Relaxed crystal structures

KSc3S4 (R-3m), relaxed in r2SCAN+rVV10:
{"group": "R-3m", "cell": {"a": 3.737, "c": 39.572}, "sites": [["K", "3a", 0, 0, 0], ["Sc", "3b", 0, 0, 0.5], ["Sc", "6c", 0, 0, 0.242], ["S", "6c", 0, 0, 0.1293], ["S", "6c", 0, 0, 0.3893]]}

KSc12S16 (R-3m), relaxed in r2SCAN+rVV10:
{"group": "R-3m", "cell": {"a": 7.373, "c": 40.888}, "sites": [["K", "3a", 0, 0, 0], ["Sc", "3b", 0, 0, 0.5], ["Sc", "9d", 0.5, 0, 0.5], ["Sc", "6c", 0, 0, 0.244], ["Sc", "18h", 0.4988, 0.5012, 0.2438], ["S", "6c", 0, 0, 0.1297], ["S", "18h", 0.5003, 0.4997, 0.1297], ["S", "6c", 0, 0, 0.3911], ["S", "18h", 0.5, 0.5, 0.3913]]}

NaSc18S21 (P-62m), relaxed in r2SCAN+rVV10:
{"group": "P-62m", "cell": {"a": 6.326, "c": 22.437}, "sites": [["Na", "1a", 0, 0, 0], ["S", "6i", 0.667, 0, 0.0872], ["Sc", "6i", 0.3342, 0, 0.1451], ["S", "2e", 0, 0, 0.2211], ["S", "4h", "1/3", "2/3", 0.221], ["Sc", "6i", 0.3335, 0, 0.2899], ["S", "6i", 0.6666, 0, 0.3605], ["Sc", "6i", 0.3333, 0, 0.4299], ["S", "1b", 0, 0, 0.5], ["S", "2d", "1/3", "2/3", 0.5]]}

Cs2Sc18S21 (P-62m), relaxed in r2SCAN+rVV10:
{"group": "P-62m", "cell": {"a": 6.345, "c": 23.665}, "sites": [["Cs", "2c", "1/3", "2/3", 0], ["S", "6i", 0.6685, 0, 0.1127], ["Sc", "6i", 0.3339, 0, 0.1708], ["S", "2e", 0, 0, 0.2374], ["S", "4h", "1/3", "2/3", 0.2374], ["Sc", "6i", 0.6665, 0, 0.2998], ["S", "6i", 0.3334, 0, 0.368], ["Sc", "6i", 0.6667, 0, 0.4342], ["S", "1b", 0, 0, 0.5], ["S", "2d", "1/3", "2/3", 0.5]]}

Cs2Sc18S21 (P-62m), relaxed in r2SCAN:
{"group": "P-62m", "cell": {"a": 6.373, "c": 23.746}, "sites": [["Cs", "2c", "1/3", "2/3", 0], ["S", "6i", 0.668, 0, 0.1137], ["Sc", "6i", 0.3337, 0, 0.1715], ["S", "2e", 0, 0, 0.238], ["S", "4h", "1/3", "2/3", 0.238], ["Sc", "6i", 0.6665, 0, 0.3003], ["S", "6i", 0.3334, 0, 0.3684], ["Sc", "6i", 0.6667, 0, 0.4344], ["S", "1b", 0, 0, 0.5], ["S", "2d", "1/3", "2/3", 0.5]]}

NaSc12Zr9S24 (P-62m), relaxed in r2SCAN+rVV10:
{"group": "P-62m", "cell": {"a": 6.135, "c": 26.803}, "sites": [["Na", "1a", 0, 0, 0], ["S", "6i", 0.6653, 0, 0.073], ["Sc", "6i", 0.3333, 0, 0.1237], ["S", "2e", 0, 0, 0.1883], ["S", "4h", "1/3", "2/3", 0.1883], ["Zr", "6i", 0.3334, 0, 0.2505], ["S", "2e", 0, 0, 0.3138], ["S", "4h", "1/3", "2/3", 0.3138], ["Sc", "6i", 0.3333, 0, 0.3754], ["S", "6i", 0.6667, 0, 0.4366], ["Zr", "3g", 0.3333, 0, 0.5]]}

CsSc20S22 (Pmm2), relaxed in r2SCAN+rVV10:
{"group": "Pmm2", "cell": {"a": 3.642, "b": 36.511, "c": 6.286}, "sites": [["Cs", "1a", 0, 0, 0.0085], ["S", "2g", 0, 0.0741, 0.6661], ["S", "2h", 0.5, 0.0746, 0.1687], ["Sc", "2g", 0, 0.1119, 0.3355], ["Sc", "2h", 0.5, 0.1114, 0.832], ["S", "2g", 0, 0.1557, 0.0001], ["S", "2h", 0.5, 0.1558, 0.5004], ["Sc", "2g", 0, 0.1968, 0.6667], ["Sc", "2h", 0.5, 0.1968, 0.1667], ["S", "2g", 0, 0.241, 0.3329], ["S", "2h", 0.5, 0.241, 0.8331], ["Sc", "2g", 0, 0.2841, 0.6666], ["Sc", "2h", 0.5, 0.2841, 0.1668], ["S", "2g", 0, 0.3274, 0.0003], ["S", "2h", 0.5, 0.3273, 0.5004], ["Sc", "2g", 0, 0.3703, 0.6666], ["Sc", "2h", 0.5, 0.3703, 0.1668], ["S", "2g", 0, 0.4135, 0.333], ["S", "2h", 0.5, 0.4135, 0.8331], ["Sc", "2g", 0, 0.4568, 0.6666], ["Sc", "2h", 0.5, 0.4568, 0.1668], ["S", "1b", 0, 0.5, 0.0004], ["S", "1d", 0.5, 0.5, 0.5004]]}

CsSc20S22 (Pmm2), relaxed in r2SCAN+rVV10:
{"group": "Pmm2", "cell": {"a": 3.659, "b": 35.988, "c": 6.311}, "sites": [["Cs", "1a", 0, 0, 0.0053], ["S", "2g", 0, 0.0753, 0.6655], ["S", "2h", 0.5, 0.0755, 0.1675], ["Sc", "2g", 0, 0.1126, 0.334], ["Sc", "2h", 0.5, 0.1123, 0.8312], ["S", "2g", 0, 0.1589, -0.0006], ["S", "2h", 0.5, 0.159, 0.499], ["Sc", "2g", 0, 0.2045, 0.333], ["Sc", "2h", 0.5, 0.2044, 0.8328], ["S", "2g", 0, 0.2441, 0.6667], ["S", "2h", 0.5, 0.2441, 0.1666], ["Sc", "2g", 0, 0.2838, 0.0003], ["Sc", "2h", 0.5, 0.2838, 0.5005], ["S", "2g", 0, 0.3294, 0.3341], ["S", "2h", 0.5, 0.3294, 0.8341], ["Sc", "2g", 0, 0.3749, 0.0004], ["Sc", "2h", 0.5, 0.3749, 0.5005], ["S", "2g", 0, 0.4147, 0.6667], ["S", "2h", 0.5, 0.4147, 0.1667], ["Sc", "2g", 0, 0.4544, 0.333], ["Sc", "2h", 0.5, 0.4543, 0.8329], ["S", "1b", 0, 0.5, -0.0007], ["S", "1d", 0.5, 0.5, 0.4993]]}

CsSc12Zr8B4S18 (Pmm2), relaxed in r2SCAN+rVV10:
{"group": "Pmm2", "cell": {"a": 3.598, "b": 36.091, "c": 6.211}, "sites": [["Cs", "1a", 0, 0, 0.0062], ["S", "2g", 0, 0.0751, 0.665], ["S", "2h", 0.5, 0.0754, 0.168], ["Sc", "2g", 0, 0.1132, 0.334], ["Sc", "2h", 0.5, 0.1128, 0.8315], ["S", "2g", 0, 0.1597, -0.0007], ["S", "2h", 0.5, 0.1598, 0.4993], ["Sc", "2g", 0, 0.2055, 0.3329], ["Sc", "2h", 0.5, 0.2055, 0.8329], ["S", "2g", 0, 0.246, 0.6666], ["S", "2h", 0.5, 0.246, 0.1665], ["Sc", "2g", 0, 0.2865, 0.0002], ["Sc", "2h", 0.5, 0.2865, 0.5003], ["S", "2g", 0, 0.3316, 0.3338], ["S", "2h", 0.5, 0.3316, 0.8338], ["Zr", "2g", 0, 0.3807, 0.0002], ["Zr", "2h", 0.5, 0.3807, 0.5002], ["B", "2g", 0, 0.4159, 0.6667], ["B", "2h", 0.5, 0.4159, 0.1667], ["Zr", "2g", 0, 0.4514, 0.3332], ["Zr", "2h", 0.5, 0.4514, 0.8333], ["S", "1b", 0, 0.5, -0.0003], ["S", "1d", 0.5, 0.5, 0.4996]]}

CsSc12Hf8B4S18 (Pmm2), relaxed in r2SCAN+rVV10:
{"group": "Pmm2", "cell": {"a": 3.574, "b": 35.958, "c": 6.169}, "sites": [["Cs", "1a", 0, 0, 0.0059], ["S", "2g", 0, 0.0755, 0.6648], ["S", "2h", 0.5, 0.0758, 0.1682], ["Sc", "2g", 0, 0.1141, 0.3337], ["Sc", "2h", 0.5, 0.1136, 0.8315], ["S", "2g", 0, 0.1608, -0.0008], ["S", "2h", 0.5, 0.161, 0.4991], ["Sc", "2g", 0, 0.2072, 0.3328], ["Sc", "2h", 0.5, 0.2071, 0.8328], ["S", "2g", 0, 0.2479, 0.6665], ["S", "2h", 0.5, 0.248, 0.1665], ["Sc", "2g", 0, 0.2886, 0.0002], ["Sc", "2h", 0.5, 0.2886, 0.5003], ["S", "2g", 0, 0.3347, 0.3338], ["S", "2h", 0.5, 0.3347, 0.8339], ["Hf", "2g", 0, 0.3831, 0.0003], ["Hf", "2h", 0.5, 0.3831, 0.5004], ["B", "2g", 0, 0.4173, 0.6669], ["B", "2h", 0.5, 0.4173, 0.1669], ["Hf", "2g", 0, 0.4516, 0.3334], ["Hf", "2h", 0.5, 0.4516, 0.8334], ["S", "1b", 0, 0.5, -0.0001], ["S", "1d", 0.5, 0.5, 0.4999]]}

CsSc12Hf8B4S18 (Pmm2), relaxed in PBEsol:
{"group": "Pmm2", "cell": {"a": 3.543, "b": 35.718, "c": 6.116}, "sites": [["Cs", "1a", 0, 0, 0.0029], ["S", "2g", 0, 0.0755, 0.6651], ["S", "2h", 0.5, 0.0753, 0.1678], ["Sc", "2g", 0, 0.1141, 0.3334], ["Sc", "2h", 0.5, 0.1138, 0.8318], ["S", "2g", 0, 0.161, -0.0006], ["S", "2h", 0.5, 0.1611, 0.4989], ["Sc", "2g", 0, 0.2072, 0.3329], ["Sc", "2h", 0.5, 0.2072, 0.8326], ["S", "2g", 0, 0.248, 0.6666], ["S", "2h", 0.5, 0.248, 0.1664], ["Sc", "2g", 0, 0.2887, 0.0002], ["Sc", "2h", 0.5, 0.2887, 0.5003], ["S", "2g", 0, 0.3349, 0.3339], ["S", "2h", 0.5, 0.3349, 0.8339], ["Hf", "2g", 0, 0.3828, 0.0003], ["Hf", "2h", 0.5, 0.3828, 0.5003], ["B", "2g", 0, 0.4174, 0.6668], ["B", "2h", 0.5, 0.4174, 0.1668], ["Hf", "2g", 0, 0.452, 0.3333], ["Hf", "2h", 0.5, 0.452, 0.8333], ["S", "1b", 0, 0.5, -0.0002], ["S", "1d", 0.5, 0.5, 0.4998]]}

CsSc20S22 (Pmm2), relaxed in PBEsol:
{"group": "Pmm2", "cell": {"a": 3.621, "b": 35.771, "c": 6.246}, "sites": [["Cs", "1a", 0, 0, 0.0025], ["S", "2g", 0, 0.0752, 0.6659], ["S", "2h", 0.5, 0.0749, 0.1673], ["Sc", "2g", 0, 0.1126, 0.3337], ["Sc", "2h", 0.5, 0.1124, 0.8318], ["S", "2g", 0, 0.159, -0.0003], ["S", "2h", 0.5, 0.159, 0.4987], ["Sc", "2g", 0, 0.2045, 0.3332], ["Sc", "2h", 0.5, 0.2044, 0.8326], ["S", "2g", 0, 0.2441, 0.6668], ["S", "2h", 0.5, 0.2441, 0.1666], ["Sc", "2g", 0, 0.2837, 0.0004], ["Sc", "2h", 0.5, 0.2837, 0.5006], ["S", "2g", 0, 0.3294, 0.3342], ["S", "2h", 0.5, 0.3294, 0.8342], ["Sc", "2g", 0, 0.375, 0.0005], ["Sc", "2h", 0.5, 0.375, 0.5006], ["S", "2g", 0, 0.4147, 0.6667], ["S", "2h", 0.5, 0.4147, 0.1667], ["Sc", "2g", 0, 0.4543, 0.333], ["Sc", "2h", 0.5, 0.4543, 0.8329], ["S", "1b", 0, 0.5, -0.0008], ["S", "1d", 0.5, 0.5, 0.4993]]}

CsSc16Hf12B6S24 (P2/m), relaxed in r2SCAN+rVV10:
{"group": "P2/m", "cell": {"a": 6.146, "b": 3.557, "c": 48.275, "beta": 89.88}, "sites": [["Cs", "1a", 0, 0, 0], ["S", "2m", 0.3425, 0, 0.0562], ["S", "2n", 0.8386, 0.5, 0.0567], ["Sc", "2m", 0.6722, 0, 0.0857], ["Sc", "2n", 0.1751, 0.5, 0.0852], ["S", "2m", 0.0069, 0, 0.1191], ["S", "2n", 0.5062, 0.5, 0.1192], ["Sc", "2m", 0.3394, 0, 0.151], ["Sc", "2n", 0.8397, 0.5, 0.151], ["S", "2m", 0.6726, 0, 0.1847], ["S", "2n", 0.1725, 0.5, 0.1847], ["Sc", "2m", 0.3385, 0, 0.2194], ["Sc", "2n", 0.8384, 0.5, 0.2194], ["S", "2m", 0.0043, 0, 0.2499], ["S", "2n", 0.5043, 0.5, 0.2499], ["Sc", "2m", 0.6702, 0, 0.2804], ["Sc", "2n", 0.1703, 0.5, 0.2804], ["S", "2m", 0.3361, 0, 0.3148], ["S", "2n", 0.8361, 0.5, 0.3148], ["Hf", "2m", 0.669, 0, 0.351], ["Hf", "2n", 0.169, 0.5, 0.351], ["B", "2m", 0.002, 0, 0.3765], ["B", "2n", 0.502, 0.5, 0.3765], ["Hf", "2m", 0.3351, 0, 0.4021], ["Hf", "2n", 0.8351, 0.5, 0.4021], ["S", "2m", 0.6679, 0, 0.4383], ["S", "2n", 0.1679, 0.5, 0.4383], ["Hf", "2m", 0.3338, 0, 0.4744], ["Hf", "2n", 0.8338, 0.5, 0.4744], ["B", "1c", 0, 0, 0.5], ["B", "1h", 0.5, 0.5, 0.5]]}

CsSc16Hf12B6S24 (P-6m2), relaxed in r2SCAN+rVV10:
{"group": "P-6m2", "cell": {"a": 3.525, "c": 92.756}, "sites": [["Cs", "1a", 0, 0, 0], ["S", "2h", "1/3", "2/3", 0.0282], ["Sc", "2i", "2/3", "1/3", 0.0442], ["S", "2g", 0, 0, 0.061], ["Sc", "2h", "1/3", "2/3", 0.0775], ["S", "2i", "2/3", "1/3", 0.0953], ["Sc", "2h", "1/3", "2/3", 0.1134], ["S", "2g", 0, 0, 0.1294], ["Sc", "2i", "2/3", "1/3", 0.1454], ["S", "2h", "1/3", "2/3", 0.1635], ["Sc", "2i", "2/3", "1/3", 0.1815], ["S", "2g", 0, 0, 0.1975], ["Sc", "2h", "1/3", "2/3", 0.2135], ["S", "2i", "2/3", "1/3", 0.2316], ["Sc", "2h", "1/3", "2/3", 0.2496], ["S", "2g", 0, 0, 0.2656], ["Sc", "2i", "2/3", "1/3", 0.2816], ["S", "2h", "1/3", "2/3", 0.2996], ["Hf", "2i", "2/3", "1/3", 0.3185], ["B", "2g", 0, 0, 0.3318], ["Hf", "2h", "1/3", "2/3", 0.3452], ["S", "2i", "2/3", "1/3", 0.3641], ["Hf", "2h", "1/3", "2/3", 0.3829], ["B", "2g", 0, 0, 0.3964], ["Hf", "2i", "2/3", "1/3", 0.4097], ["S", "2h", "1/3", "2/3", 0.4289], ["Hf", "2i", "2/3", "1/3", 0.4466], ["S", "2h", "1/3", "2/3", 0.4643], ["Hf", "2i", "2/3", "1/3", 0.4833], ["B", "1b", 0, 0, 0.5], ["B", "1d", "1/3", "2/3", 0.5]]}
